Relaxed point defects in Cs2Th2Se5 (Cmc21)

Each is one defect in a periodic cell, named by the atoms that it adds and removes. Nearby atoms may have rearranged, and its site needn't be the most stable one. Unless it was free, the lattice is the bulk crystal's, which may come from another functional.

Se in place of one Th atom (Cs12Se31Th11, charge -2), loosely relaxed in r2SCAN+rVV10:
54
Lattice="-6.4414 -9.1114 0 6.4414 -9.1114 0 0 0 16.9535" pbc="T T T"
Se -2.108 -11.572 0.005
Se 2.152 -11.578 0.09
Th 2.078 -14.367 0.947
Th -0.068 -4.978 0.877
Th -2.203 -14.228 1.073
Se -4.057 -8.026 1.613
Se -0.077 -7.901 1.556
Se 3.715 -7.763 2.172
Se -2.171 -4.515 2.795
Se 1.989 -4.24 2.778
Se -0.001 -13.735 2.925
Cs -0.142 -1.024 2.924
Cs -2.123 -10.581 3.478
Cs 2.131 -10.829 3.658
Cs 0.04 -6.015 5.251
Cs -4.257 -6.102 5.353
Cs 4.182 -6.055 5.375
Se -4.305 -9.471 6.098
Se 0.017 -9.398 6.125
Se 4.325 -9.448 6.124
Se -2.124 -12.427 7.569
Se 2.151 -12.434 7.555
Se 0.018 -3.331 7.579
Th -2.151 -9.502 7.987
Th 2.176 -9.5 8.01
Th 0.016 -0.4 8.017
Se 0.009 -15.821 8.42
Se -2.117 -6.685 8.358
Se 2.138 -6.695 8.45
Th 0.013 -13.181 9.439
Th -2.136 -4.048 9.416
Th 2.172 -4.019 9.437
Se 0.027 -10.195 9.949
Se -4.265 -10.167 9.965
Se 4.304 -10.183 9.997
Se -2.119 -13.651 11.322
Se 2.162 -13.681 11.294
Se 0.023 -4.459 11.314
Cs -1.741 -7.58 11.951
Cs 2.25 -7.52 12.083
Cs 0.189 -16.658 12.465
Cs -4.235 -12.22 13.943
Cs 4.153 -12.208 13.879
Cs -0.04 -12.238 14.108
Se -3.708 -8.949 14.22
Se 4.115 -8.878 14.622
Se 0.256 -8.833 14.733
Se -2.197 -5.79 15.996
Se 5.943 -9.035 16.139
Se 2.164 -5.838 16.102
Se -0.153 -15.192 16.163
Th -2.164 -8.744 16.444
Se -0.093 -2.413 16.532
Th 2.211 -8.731 16.848

Se in place of one Th atom (Cs12Se31Th11, charge -4), relaxed in r2SCAN+rVV10:
54
Lattice="-6.4414 -9.1114 0 6.4414 -9.1114 0 0 0 16.9535" pbc="T T T"
Th -2.236 -14.097 0.99
Th 2.317 -14.143 1.005
Se 0.073 -8.59 1.53
Se -4.22 -8.02 1.595
Se 4.291 -8.026 1.599
Se 0.036 -13.626 2.822
Se 2.487 -4.398 3.119
Se -2.517 -4.365 3.237
Cs 0.008 -1.877 3.384
Cs -2.089 -10.63 3.461
Cs 2.154 -10.608 3.491
Cs -0.008 -6.36 4.236
Cs -2.015 -15.161 5.371
Cs 1.988 -15.171 5.408
Se -4.273 -9.456 6.159
Se 4.325 -9.438 6.173
Se 0.044 -9.339 6.206
Se -2.09 -12.412 7.617
Se 2.149 -12.401 7.626
Se 0.03 -3.351 7.588
Th -2.123 -9.477 8.037
Th 0.027 -0.412 8.039
Th 2.19 -9.471 8.076
Se 0.022 -15.818 8.547
Se -2.17 -6.687 8.475
Se 2.239 -6.694 8.557
Th 0.036 -13.124 9.508
Th -2.118 -4.023 9.458
Th 2.177 -4.011 9.457
Se -4.269 -10.154 10.004
Se 4.343 -10.162 10.021
Se 0.027 -10.137 10.019
Se 0.03 -4.5 11.322
Se 2.198 -13.56 11.365
Se -2.122 -13.508 11.374
Cs -2.152 -7.614 12.061
Cs -0.02 -16.58 12.172
Cs 2.222 -7.391 12.253
Cs 0.094 -12.118 14.092
Cs 2.125 -3.099 14.125
Cs -1.811 -3.117 14.219
Se -4.351 -8.896 14.474
Se 4.33 -8.877 14.556
Se 0.018 -8.724 14.552
Se -3.059 -6.109 15.3
Se 2.349 -5.879 15.961
Se -0.033 -14.846 16.125
Th 0.038 -17.781 16.535
Th -2.088 -8.553 16.531
Th 2.187 -8.643 16.539
Se 2.308 -11.515 16.824
Se -2.152 -11.428 16.832
Se -1.38 -5.603 16.912
Se 0.157 -2.208 16.936

Se in place of one Th atom (Cs12Se31Th11, charge +1, atomic moments summing to 0.6 μB), loosely relaxed in r2SCAN+rVV10:
54
Lattice="-6.4414 -9.1114 0 6.4414 -9.1114 0 0 0 16.9535" pbc="T T T"
Se 2.921 -11.625 0.067
Se -1.13 -2.483 0.156
Th 2.107 -14.464 1.033
Th -2.164 -14.168 0.986
Th -0.126 -5.176 1.047
Se -4.239 -8.187 1.468
Se 0.025 -8.138 1.513
Se 4.228 -7.921 1.562
Se 2.037 -4.367 2.745
Se 0.009 -13.642 2.837
Se -2.221 -4.868 2.945
Cs -0.011 -1.237 3.378
Cs -2.13 -10.624 3.57
Cs 2.242 -10.815 3.684
Cs 4.232 -6.044 5.402
Cs 2.074 -15.203 5.522
Cs 0.06 -6.046 5.48
Se -4.279 -9.463 6.155
Se 0.034 -9.436 6.15
Se 4.322 -9.421 6.158
Se -2.137 -12.429 7.571
Se 2.165 -12.416 7.572
Se 0.015 -3.31 7.595
Th -2.123 -9.515 8.041
Th 2.171 -9.503 8.056
Th 0.022 -0.4 8.051
Se -0.018 -15.81 8.41
Se -2.129 -6.71 8.425
Se 2.175 -6.7 8.439
Th 0.013 -13.158 9.415
Th -2.134 -4.056 9.42
Th 2.163 -4.043 9.433
Se -4.266 -10.183 10.035
Se 0.023 -10.187 10.027
Se 4.317 -10.195 10.038
Se -2.133 -13.656 11.321
Se 2.162 -13.701 11.298
Se 0.015 -4.603 11.313
Cs 0.018 -16.654 11.948
Cs -2.139 -7.602 12.042
Cs 2.217 -7.586 12.021
Cs 0.023 -12.17 13.74
Cs -2.127 -3.037 13.708
Cs 2.123 -3.101 13.824
Se 0.132 -8.888 14.693
Se -4.552 -8.836 14.692
Se 4.549 -8.715 14.707
Se -2.185 -5.914 16.024
Se 0 -14.67 16.056
Se 2.055 -5.777 16.088
Se 0.031 -17.642 16.188
Th -2.139 -8.775 16.519
Th 2.273 -8.608 16.594
Se -2.186 -11.561 16.774

Se in place of one Th atom (Cs12Se31Th11, charge -1, atomic moments summing to 0.6 μB), loosely relaxed in r2SCAN+rVV10:
54
Lattice="-6.4414 -9.1114 0 6.4414 -9.1114 0 0 0 16.9535" pbc="T T T"
Se 2.14 -11.576 0.021
Th 2.105 -14.329 0.934
Th -0.027 -4.977 0.885
Th -2.176 -14.267 0.984
Se -4.143 -8.068 1.55
Se -0.081 -7.921 1.556
Se 3.893 -7.908 1.903
Se -2.151 -4.537 2.781
Se 2.063 -4.376 2.773
Se -0.011 -13.73 2.855
Cs -0.061 -1.14 3.133
Cs -2.133 -10.63 3.493
Cs 2.145 -10.789 3.62
Cs 0.012 -6.011 5.334
Cs -4.28 -6.073 5.392
Cs 4.196 -6.066 5.365
Se -4.297 -9.458 6.102
Se 0.018 -9.401 6.126
Se 4.318 -9.446 6.131
Se -2.135 -12.427 7.574
Se 2.158 -12.421 7.572
Se 0.012 -3.32 7.599
Th -2.143 -9.5 7.999
Th 2.168 -9.494 8.026
Th 0.018 -0.392 8.018
Se 0.006 -15.807 8.43
Se -2.131 -6.689 8.401
Se 2.155 -6.692 8.454
Th 0.011 -13.149 9.437
Th -2.139 -4.041 9.439
Th 2.163 -4.026 9.448
Se -4.269 -10.163 9.988
Se 0.014 -10.167 9.977
Se 4.312 -10.169 10.011
Se 2.152 -13.657 11.314
Se -2.124 -13.639 11.329
Se 0.013 -4.524 11.327
Cs -2.006 -7.588 12.01
Cs 0.047 -16.656 12.147
Cs 2.238 -7.549 12.118
Cs -4.263 -12.166 13.914
Cs 4.211 -12.161 13.886
Cs 0.002 -12.28 14.043
Se -4.127 -8.8 14.458
Se 0.122 -8.864 14.679
Se 4.385 -8.827 14.785
Se -2.147 -5.797 15.999
Se 2.132 -5.849 16.03
Se -0.064 -15.158 16.112
Se 6.304 -8.96 16.227
Th -2.184 -8.743 16.498
Se -0.046 -2.342 16.634
Th 2.132 -8.734 16.756
Se -2.138 -11.579 16.899

Se in place of one Th atom (Cs12Se31Th11, charge -3, atomic moments summing to 0.6 μB), loosely relaxed in r2SCAN+rVV10:
54
Lattice="-6.4414 -9.1114 0 6.4414 -9.1114 0 0 0 16.9535" pbc="T T T"
Th -2.279 -14.099 1.025
Th 2.296 -14.124 1.002
Se 0.038 -8.512 1.572
Se 4.296 -8.054 1.612
Se -4.273 -8.011 1.594
Se 0.034 -13.621 2.812
Se 2.444 -4.412 3.123
Se -2.47 -4.366 3.164
Cs 0.03 -1.842 3.449
Cs -2.073 -10.647 3.516
Cs 2.144 -10.616 3.511
Cs -0.015 -6.294 4.518
Cs -2.011 -15.156 5.39
Cs 2.024 -15.155 5.398
Se -4.251 -9.434 6.165
Se 0.056 -9.395 6.2
Se 4.34 -9.428 6.174
Se -2.066 -12.405 7.61
Se 2.166 -12.404 7.614
Se 0.044 -3.34 7.567
Th -2.101 -9.477 8.048
Th 0.044 -0.403 8.042
Th 2.199 -9.479 8.076
Se -2.141 -6.685 8.447
Se 0.044 -15.816 8.543
Se 2.238 -6.692 8.491
Th -2.101 -4.031 9.439
Th 2.194 -4.026 9.425
Th 0.056 -13.128 9.5
Se -4.254 -10.17 10.013
Se 4.358 -10.169 10.028
Se 0.045 -10.141 10.038
Se -2.107 -13.575 11.344
Se 0.052 -4.538 11.297
Se 2.22 -13.576 11.359
Cs -2.197 -7.623 12.052
Cs -0.004 -16.616 12.151
Cs 2.201 -7.476 12.175
Cs 2.214 -3.147 13.999
Cs 0.097 -12.125 14.067
Cs -1.838 -3.089 14.09
Se -4.393 -8.954 14.574
Se 4.325 -8.852 14.594
Se -0.019 -8.727 14.578
Se -3.086 -6.075 15.278
Se 2.313 -5.862 15.978
Se -0.071 -14.832 16.125
Th -0.015 -17.701 16.553
Th 2.145 -8.619 16.563
Th -2.109 -8.534 16.568
Se 2.342 -11.497 16.812
Se -2.255 -11.414 16.87
Se -1.406 -5.54 16.851
Se 0.257 -2.28 16.889

Cs in place of one Se atom (Cs13Se29Th12, charge +1, atomic moments summing to 1.1 μB), loosely relaxed in r2SCAN+rVV10:
54
Lattice="-6.4414 -9.1114 0 6.4414 -9.1114 0 0 0 16.9535" pbc="T T T"
Se 2.547 -11.501 0.01
Th -2.046 -14.27 0.876
Th 2.191 -14.126 1.031
Th 0.057 -5.828 1.433
Se -4.386 -8.026 1.489
Se -0.041 -8.611 1.587
Se 4.196 -8.128 1.616
Se 0.023 -13.576 2.832
Se 2.119 -4.515 2.825
Se -2.016 -4.528 2.905
Cs -2.186 -10.768 3.608
Cs 2.192 -10.711 3.648
Cs -0.007 -1.514 3.719
Cs -2.151 -15.167 5.355
Cs 2.144 -15.168 5.398
Cs 0.035 -6.048 5.582
Se -0.003 -9.424 6.144
Se -4.305 -9.409 6.159
Se 4.304 -9.397 6.172
Se -2.185 -12.413 7.518
Se 2.16 -12.41 7.523
Se -0.012 -3.28 7.556
Th -2.15 -9.503 8.034
Th 2.145 -9.504 8.044
Th -0.002 -0.378 8.072
Se -0.004 -15.794 8.334
Se -2.151 -6.694 8.407
Se 2.159 -6.699 8.42
Th -0.013 -13.159 9.335
Th -2.157 -4.039 9.405
Th 2.134 -4.044 9.398
Se -4.281 -10.189 10.027
Se -0.006 -10.193 10.006
Se 4.281 -10.188 10.023
Se -2.137 -13.711 11.235
Se 2.108 -13.721 11.225
Se -0.014 -4.554 11.302
Cs -0.025 -16.703 11.931
Cs -2.203 -7.599 11.995
Cs 2.155 -7.587 12.012
Cs -0.038 -11.865 13.5
Cs -4.158 -12.199 13.647
Cs 4.064 -12.409 13.79
Se 4.384 -8.999 14.581
Se -4.478 -8.828 14.637
Se -0.039 -8.711 14.669
Se 0.263 -14.314 15.766
Se 1.925 -5.769 16.195
Se -1.932 -5.797 16.291
Th -2.293 -8.786 16.448
Th -0.168 -16.975 16.453
Th 2.239 -8.75 16.453
Se -2.464 -11.555 16.801
Cs 0.172 -2.404 16.899

Cs in place of one Se atom (Cs13Se29Th12, charge +3), relaxed in r2SCAN+rVV10:
54
Lattice="-6.4414 -9.1114 0 6.4414 -9.1114 0 0 0 16.9535" pbc="T T T"
Cs -0.304 -2.426 0.091
Th -2.26 -14.076 1.047
Th 2.201 -14.085 1.058
Se -4.463 -7.98 1.331
Se 4.402 -7.992 1.314
Th -0.019 -5.869 1.503
Se -0.021 -8.653 1.572
Se -0.028 -13.634 2.793
Se 2.053 -4.591 2.95
Se -2.083 -4.535 2.928
Cs -2.188 -10.747 3.776
Cs 2.154 -10.737 3.771
Cs 0.021 -1.686 3.948
Cs -2.14 -15.186 5.493
Cs 2.112 -15.174 5.486
Cs -0.022 -6.082 5.669
Se -4.305 -9.375 6.198
Se -0.012 -9.416 6.177
Se 4.29 -9.393 6.191
Se -2.193 -12.393 7.518
Se 2.146 -12.393 7.516
Se -0.017 -3.266 7.545
Th -2.157 -9.495 8.082
Th 2.136 -9.495 8.078
Th -0.011 -0.371 8.102
Se -0.013 -15.783 8.334
Se -2.177 -6.683 8.398
Se 2.153 -6.685 8.408
Th -0.022 -13.147 9.334
Th -2.169 -4.035 9.387
Th 2.127 -4.033 9.399
Se -0.007 -10.193 10.041
Se -4.296 -10.189 10.056
Se 4.273 -10.193 10.052
Se -2.145 -13.712 11.245
Se 2.1 -13.737 11.227
Se -0.024 -4.571 11.287
Cs -0.038 -16.689 11.79
Cs -2.152 -7.571 11.887
Cs 2.123 -7.566 11.906
Cs -0.022 -11.934 13.472
Cs 4.122 -12.342 13.63
Cs 2.223 -3.167 13.659
Se 4.348 -8.938 14.53
Se -4.37 -8.849 14.512
Se -0.034 -8.722 14.648
Se -0.025 -14.334 15.984
Th -0.017 -17.071 16.171
Se -1.949 -5.765 16.307
Se 1.892 -5.762 16.301
Th -2.251 -8.757 16.426
Th 2.19 -8.749 16.406
Se -2.616 -11.495 16.926
Se 2.469 -11.5 16.913

Cs in place of one Se atom (Cs13Se29Th12, charge -1), loosely relaxed in r2SCAN+rVV10:
54
Lattice="-6.4414 -9.1114 0 6.4414 -9.1114 0 0 0 16.9535" pbc="T T T"
Se 2.355 -11.442 0.026
Cs -0.534 -2.457 0.069
Th -2.281 -14.241 0.887
Th 2.249 -14.089 1.015
Th 0.15 -5.884 1.261
Se -4.389 -7.991 1.457
Se 4.393 -8.169 1.61
Se -0.117 -8.638 1.757
Se -0.029 -13.727 2.788
Se -1.998 -4.53 2.87
Se 2.075 -4.468 2.856
Cs -2.187 -10.815 3.636
Cs 2.152 -10.726 3.647
Cs 0.018 -1.558 3.755
Cs 2.157 -15.159 5.373
Cs 4.256 -6.059 5.355
Cs 0.005 -6.055 5.53
Se -0.014 -9.418 6.149
Se -4.307 -9.391 6.153
Se 4.28 -9.396 6.157
Se -2.202 -12.406 7.506
Se 2.137 -12.401 7.512
Se -0.022 -3.27 7.539
Th -2.158 -9.513 8.048
Th 2.131 -9.508 8.056
Th -0.018 -0.383 8.062
Se -0.022 -15.791 8.337
Se -2.156 -6.697 8.414
Se 2.13 -6.698 8.448
Th -0.037 -13.143 9.353
Th -2.169 -4.032 9.399
Th 2.116 -4.027 9.415
Se -4.305 -10.177 10.045
Se -0.011 -10.194 10.04
Se 4.268 -10.192 10.046
Se 2.081 -13.747 11.235
Se -2.153 -13.682 11.281
Se -0.032 -4.516 11.333
Cs -0.068 -16.727 11.935
Cs -2.143 -7.575 12.018
Cs 2.168 -7.529 12.101
Cs 3.998 -12.359 13.708
Cs -4.204 -12.097 13.696
Cs -0.05 -11.985 13.668
Se 4.351 -9.037 14.633
Se -0.001 -8.776 14.614
Se -4.392 -8.732 14.596
Se 0.093 -14.433 15.96
Se 1.984 -5.653 15.958
Se -1.971 -5.774 16.171
Th -0.114 -17.145 16.394
Th -2.173 -8.736 16.495
Th 2.134 -8.548 16.597
Se -2.441 -11.524 16.859

Cs in place of one Se atom (Cs13Se29Th12, charge +2, atomic moments summing to 0.5 μB), relaxed in r2SCAN+rVV10:
54
Lattice="-6.4414 -9.1114 0 6.4414 -9.1114 0 0 0 16.9535" pbc="T T T"
Cs -0.056 -2.458 0.152
Th -2.249 -14.104 1.042
Th 2.18 -14.1 1.037
Se -4.449 -7.999 1.336
Se 4.367 -8.001 1.337
Se -0.037 -8.649 1.512
Th -0.033 -5.807 1.524
Se -0.031 -13.609 2.818
Se -2.145 -4.53 2.958
Se 2.084 -4.549 2.968
Cs -2.194 -10.688 3.681
Cs 2.155 -10.672 3.67
Cs -0.009 -1.652 3.894
Cs -2.139 -15.168 5.467
Cs 2.09 -15.162 5.465
Cs -0.029 -6.075 5.644
Se -4.309 -9.382 6.187
Se -0.014 -9.427 6.165
Se 4.282 -9.388 6.184
Se -2.187 -12.397 7.535
Se 2.143 -12.397 7.535
Se -0.021 -3.271 7.557
Th -2.159 -9.496 8.068
Th 2.13 -9.496 8.066
Th -0.015 -0.372 8.091
Se -0.017 -15.782 8.351
Se -2.179 -6.683 8.411
Se 2.145 -6.682 8.408
Th -0.021 -13.142 9.361
Th -2.17 -4.03 9.405
Th 2.128 -4.03 9.407
Se -4.298 -10.184 10.041
Se -0.012 -10.187 10.036
Se 4.27 -10.184 10.04
Se -2.148 -13.704 11.257
Se 2.107 -13.706 11.256
Se -0.022 -4.56 11.293
Cs -0.034 -16.693 11.823
Cs -2.173 -7.574 11.915
Cs 2.101 -7.571 11.914
Cs -0.018 -11.964 13.57
Cs -2.276 -3.22 13.721
Cs 2.233 -3.225 13.729
Se -4.364 -8.901 14.483
Se 4.286 -8.891 14.478
Se -0.04 -8.717 14.593
Se -0.037 -14.392 16.01
Th -0.038 -17.173 16.16
Se -1.989 -5.786 16.3
Se 1.922 -5.781 16.296
Th -2.24 -8.746 16.413
Th 2.161 -8.741 16.408
Se -2.572 -11.507 16.908
Se 2.484 -11.508 16.892

Cs in place of one Th atom (Cs13Se30Th11, charge -3), loosely relaxed in r2SCAN+rVV10:
54
Lattice="-6.4414 -9.1114 0 6.4414 -9.1114 0 0 0 16.9535" pbc="T T T"
Th -2.218 -14.191 1.001
Th 2.224 -14.189 1
Cs 0.003 -5.17 1.149
Se -0.005 -8.556 1.434
Se -4.294 -8.083 1.523
Se 4.283 -8.082 1.524
Se 0.002 -13.69 2.829
Se -2.545 -4.44 3.205
Se 2.549 -4.442 3.205
Cs 0.006 -1.716 3.319
Cs -2.096 -10.599 3.473
Cs 2.106 -10.593 3.467
Cs -0.001 -5.974 5.198
Cs -1.964 -15.187 5.42
Cs 1.963 -15.185 5.42
Se -4.292 -9.463 6.12
Se 4.309 -9.465 6.118
Se 0.008 -9.362 6.139
Se -2.121 -12.399 7.585
Se 2.126 -12.4 7.586
Se 0.003 -3.316 7.578
Th -2.145 -9.47 8.013
Th 2.162 -9.471 8.012
Th 0.008 -0.387 8.005
Se -2.157 -6.667 8.426
Se 2.172 -6.668 8.428
Se 0.007 -15.805 8.505
Th -2.157 -4.011 9.432
Th 2.164 -4.011 9.432
Th 0.002 -13.113 9.469
Se -4.288 -10.151 9.979
Se 4.306 -10.152 9.979
Se 0.01 -10.13 9.981
Se -2.148 -13.578 11.331
Se 2.153 -13.578 11.33
Se 0.003 -4.489 11.284
Cs -0.007 -16.639 12.064
Cs 2.155 -7.451 12.134
Cs -2.161 -7.45 12.133
Cs 0.002 -12.202 14.002
Cs -2.065 -3.122 14.028
Cs 2.069 -3.119 14.026
Se -4.309 -8.875 14.452
Se 4.298 -8.882 14.455
Se -0.006 -8.825 14.515
Se 2.456 -5.947 15.847
Se -2.445 -5.946 15.854
Se 0.004 -14.853 16.11
Th -0.004 -17.773 16.413
Th -2.178 -8.73 16.451
Th 2.166 -8.728 16.453
Se 0.002 -2.212 16.731
Se -2.242 -11.564 16.817
Se 2.232 -11.564 16.811

Cs in place of one Th atom (Cs13Se30Th11, charge -2, atomic moments summing to 0.6 μB), loosely relaxed in r2SCAN+rVV10:
54
Lattice="-6.4414 -9.1114 0 6.4414 -9.1114 0 0 0 16.9535" pbc="T T T"
Th -2.228 -14.198 1.032
Th 2.23 -14.19 1.029
Cs 0.007 -5.2 1.069
Se -0.01 -8.593 1.454
Se -4.308 -8.081 1.528
Se 4.292 -8.089 1.53
Se -0.001 -13.673 2.817
Se -2.507 -4.463 3.175
Se 2.513 -4.464 3.18
Cs 0.007 -1.725 3.388
Cs -2.108 -10.621 3.527
Cs 2.116 -10.617 3.519
Cs 0 -5.979 5.252
Cs 1.98 -15.17 5.447
Cs -1.981 -15.173 5.452
Se 4.31 -9.453 6.131
Se -4.291 -9.449 6.131
Se 0.01 -9.359 6.147
Se -2.125 -12.388 7.586
Se 2.132 -12.388 7.585
Se 0.004 -3.3 7.576
Th -2.139 -9.463 8.024
Th 2.158 -9.464 8.025
Th 0.01 -0.377 8.019
Se -2.155 -6.66 8.422
Se 2.172 -6.661 8.427
Se 0.007 -15.793 8.5
Th -2.153 -4.006 9.424
Th 2.16 -4.006 9.425
Th 0.005 -13.102 9.459
Se -4.283 -10.146 9.996
Se 0.01 -10.124 10.004
Se 4.305 -10.146 9.996
Se -2.145 -13.594 11.32
Se 2.152 -13.595 11.321
Se 0.002 -4.516 11.28
Cs -0.011 -16.646 12.031
Cs -2.163 -7.49 12.098
Cs 2.155 -7.489 12.105
Cs -2.097 -3.131 13.917
Cs 2.103 -3.129 13.91
Cs -0.001 -12.188 13.964
Se -4.339 -8.874 14.501
Se 4.326 -8.891 14.506
Se -0.011 -8.83 14.552
Se -2.493 -5.965 15.808
Se 2.513 -5.974 15.795
Se 0.002 -14.791 16.112
Th -0.008 -17.656 16.432
Th -2.171 -8.729 16.478
Th 2.151 -8.733 16.479
Se 0.046 -2.197 16.654
Se -2.411 -11.565 16.834
Se 2.362 -11.564 16.82

Th in place of one Se atom (Cs12Se29Th13, charge +2, atomic moments summing to 0.9 μB), loosely relaxed in r2SCAN+rVV10:
54
Lattice="-6.4414 -9.1114 0 6.4414 -9.1114 0 0 0 16.9535" pbc="T T T"
Se 1.636 -11.485 0.002
Th 4.527 -11.493 0.265
Th -2.078 -13.866 0.921
Th 2.111 -14.133 0.979
Th 0.162 -5.229 1.135
Se 4.366 -8.695 1.602
Se 0.007 -8.079 1.579
Se -4.153 -7.941 1.552
Se -2.069 -4.18 2.723
Se -0.009 -13.742 2.872
Se 2.275 -4.481 2.87
Cs -2.11 -10.55 3.636
Cs 2.022 -10.718 3.778
Cs 0.177 -1.552 3.805
Cs -4.253 -6.076 5.431
Cs 0.005 -6.079 5.471
Cs 4.298 -6.131 5.472
Se 4.298 -9.481 6.168
Se -4.27 -9.391 6.206
Se -0.013 -9.401 6.198
Se -2.176 -12.436 7.53
Se 2.111 -12.438 7.515
Se 0.01 -3.323 7.522
Th -2.143 -9.544 8.099
Th 2.154 -9.532 8.075
Th -0.007 -0.418 8.082
Se -2.132 -6.72 8.315
Se -0.034 -15.84 8.378
Se 2.159 -6.726 8.404
Th -2.163 -4.106 9.324
Th -0.036 -13.197 9.386
Th 2.138 -4.077 9.41
Se 4.291 -10.253 10.053
Se -4.31 -10.218 10.059
Se 0.024 -10.228 10.059
Se 2.098 -13.867 11.181
Se -0.012 -4.681 11.231
Se -2.172 -13.668 11.322
Cs -2.123 -7.64 11.854
Cs -0.084 -16.72 11.982
Cs 2.269 -7.594 11.97
Cs 4.147 -12.27 13.257
Cs -0.043 -12.066 13.687
Cs 2.023 -3.023 13.767
Se -4.254 -8.678 14.627
Se 0.075 -8.654 14.595
Se 4.434 -9.323 14.846
Se -0.063 -14.851 16.016
Se 2.28 -5.793 16.132
Se -1.992 -5.392 16.107
Th -2.078 -8.467 16.424
Th 0.134 -17.649 16.599
Th 2.16 -8.697 16.553
Se -2.281 -11.298 16.871

Th in place of one Se atom (Cs12Se29Th13, charge +4, atomic moments summing to 1 μB), loosely relaxed in r2SCAN+rVV10:
54
Lattice="-6.4414 -9.1114 0 6.4414 -9.1114 0 0 0 16.9535" pbc="T T T"
Th 2.137 -13.978 0.966
Th -0.049 -4.941 0.984
Th -2.265 -14.25 1.178
Se -4.348 -7.852 1.548
Se -0.109 -7.928 1.524
Se 4.193 -8.03 1.632
Se -0.013 -13.634 2.802
Se -2.227 -4.463 2.785
Se 2.042 -4.433 2.875
Cs -2.113 -10.593 3.613
Cs 2.156 -10.612 3.642
Cs -0.012 -1.49 3.654
Cs -4.283 -6.182 5.475
Cs -0.02 -6.174 5.489
Cs 4.279 -6.142 5.545
Se -4.247 -9.574 6.188
Se 0.034 -9.559 6.196
Se 4.326 -9.549 6.193
Se 2.162 -12.574 7.642
Se -2.112 -12.588 7.739
Se 0.085 -3.469 7.652
Th -2.107 -9.646 8.095
Th 2.188 -9.642 8.083
Th 0.038 -0.546 8.062
Se 0.014 -15.93 8.413
Se -2.099 -6.83 8.428
Se 2.216 -6.81 8.473
Th 0.089 -13.324 9.479
Th -2.102 -4.2 9.47
Th 2.151 -4.191 9.516
Se -4.252 -10.347 10.078
Se 0.043 -10.347 10.056
Se 4.33 -10.331 10.066
Se 2.202 -13.886 11.365
Se 0.038 -4.685 11.397
Cs 0.108 -17.022 11.746
Se -2.06 -13.859 11.82
Cs 1.949 -7.767 11.847
Cs -2.18 -7.678 11.935
Cs 0.574 -11.603 13.362
Cs -4.486 -11.713 13.612
Cs -2.017 -2.937 13.729
Th -1.87 -14.606 14.606
Se 4.3 -8.396 14.619
Se -0.091 -8.583 14.711
Se -4.478 -8.381 14.738
Se 2.046 -5.665 15.958
Se -2.199 -5.648 16.041
Se -1.638 -12.223 16.127
Th -2.239 -8.451 16.5
Th 2.039 -8.601 16.593
Th -0.053 -17.773 16.704
Se 2.222 -11.391 16.775
Se 0.082 -2.3 16.842

Th in place of one Se atom (Cs12Se29Th13, charge +6), loosely relaxed in r2SCAN+rVV10:
54
Lattice="-6.4414 -9.1114 0 6.4414 -9.1114 0 0 0 16.9535" pbc="T T T"
Th 2.11 -13.884 1.086
Th -0.07 -4.765 1.081
Th -2.203 -14.43 1.458
Se -0.084 -7.747 1.543
Se 4.229 -8.125 1.636
Se -4.34 -7.753 1.55
Se -0.046 -13.528 2.932
Se 2.092 -4.397 2.927
Se -2.195 -4.347 2.86
Cs -2.144 -10.519 3.715
Cs 0.011 -1.435 3.74
Cs 2.118 -10.57 3.755
Cs -4.265 -6.166 5.507
Cs -0.047 -6.161 5.51
Cs 4.272 -6.121 5.624
Se -4.274 -9.517 6.234
Se 0.001 -9.51 6.241
Se 4.3 -9.492 6.207
Se 2.18 -12.517 7.574
Se -0.01 -3.407 7.581
Se -2.143 -12.518 7.694
Th -2.138 -9.588 8.126
Th 2.17 -9.606 8.087
Th -0.002 -0.496 8.077
Se -0.01 -15.888 8.41
Se -2.131 -6.777 8.446
Se 2.178 -6.777 8.442
Th 0.101 -13.262 9.365
Th 2.067 -4.146 9.381
Th -2.138 -4.154 9.463
Se -4.284 -10.332 10.081
Se 0.007 -10.348 10.08
Se 4.306 -10.283 10.09
Se 2.126 -13.805 11.346
Se 0.038 -4.679 11.366
Se -2.141 -13.858 11.64
Cs 0.211 -16.951 11.702
Cs 1.836 -7.843 11.721
Cs -2.187 -7.595 11.901
Cs -4.6 -11.622 13.445
Cs 0.335 -11.688 13.452
Cs 4.302 -12.02 13.601
Th -2.21 -14.939 14.167
Se 4.23 -8.567 14.599
Se -0.063 -8.478 14.721
Se -4.382 -8.393 14.717
Se -0.243 -14.57 16.113
Se 2.264 -5.477 16.116
Se -2.201 -5.368 16.086
Th -2.215 -8.107 16.501
Th 1.97 -8.606 16.65
Th 0.045 -17.717 16.653
Se 1.956 -11.352 16.797
Se 0.127 -2.239 16.773

Th in place of one Se atom (Cs12Se29Th13, charge -2), relaxed in r2SCAN+rVV10:
54
Lattice="-6.4414 -9.1114 0 6.4414 -9.1114 0 0 0 16.9535" pbc="T T T"
Se -0.006 -2.554 0.005
Th -2.098 -14.32 0.93
Th 2.103 -14.329 0.919
Th 0.005 -5.265 1.016
Th 0.009 -11.236 1.552
Se -4.345 -8.135 1.608
Se 4.33 -8.137 1.606
Se 0 -8.19 1.734
Se -2.213 -4.62 2.859
Se 2.21 -4.614 2.868
Cs -0.005 -1.649 3.582
Cs -2.461 -10.555 3.762
Cs 2.459 -10.563 3.772
Cs -2.087 -15.121 5.406
Cs 2.069 -15.119 5.399
Cs -0.007 -6.079 5.409
Se -0.003 -9.489 6.071
Se -4.368 -9.342 6.19
Se 4.366 -9.341 6.191
Se -2.157 -12.397 7.556
Se 2.142 -12.398 7.559
Se -0.006 -3.279 7.565
Th -2.128 -9.493 8.028
Th 2.123 -9.492 8.025
Th -0.002 -0.375 8.144
Se -2.149 -6.67 8.394
Se 2.143 -6.668 8.393
Se -0.002 -15.777 8.481
Th -2.155 -4.013 9.436
Th 2.146 -4.011 9.437
Th -0.009 -13.111 9.45
Se 0 -10.164 10.034
Se -4.261 -10.171 10.065
Se 4.258 -10.173 10.063
Se -2.163 -13.659 11.328
Se 2.15 -13.654 11.325
Se -0.004 -4.577 11.302
Cs -2.182 -7.592 12.075
Cs 2.172 -7.597 12.067
Cs 0.001 -16.649 12.171
Cs -0.008 -12.203 13.885
Cs -2.107 -3.144 13.931
Cs 2.096 -3.145 13.936
Se -0.002 -8.824 14.551
Se -4.276 -8.902 14.659
Se 4.273 -8.901 14.652
Se -0.008 -15.08 15.967
Se -2.116 -5.875 16.073
Se 2.135 -5.876 16.078
Th -0.003 -17.971 16.529
Th -2.049 -8.796 16.595
Th 2.051 -8.798 16.588
Se 2.233 -11.695 16.739
Se -2.236 -11.69 16.753
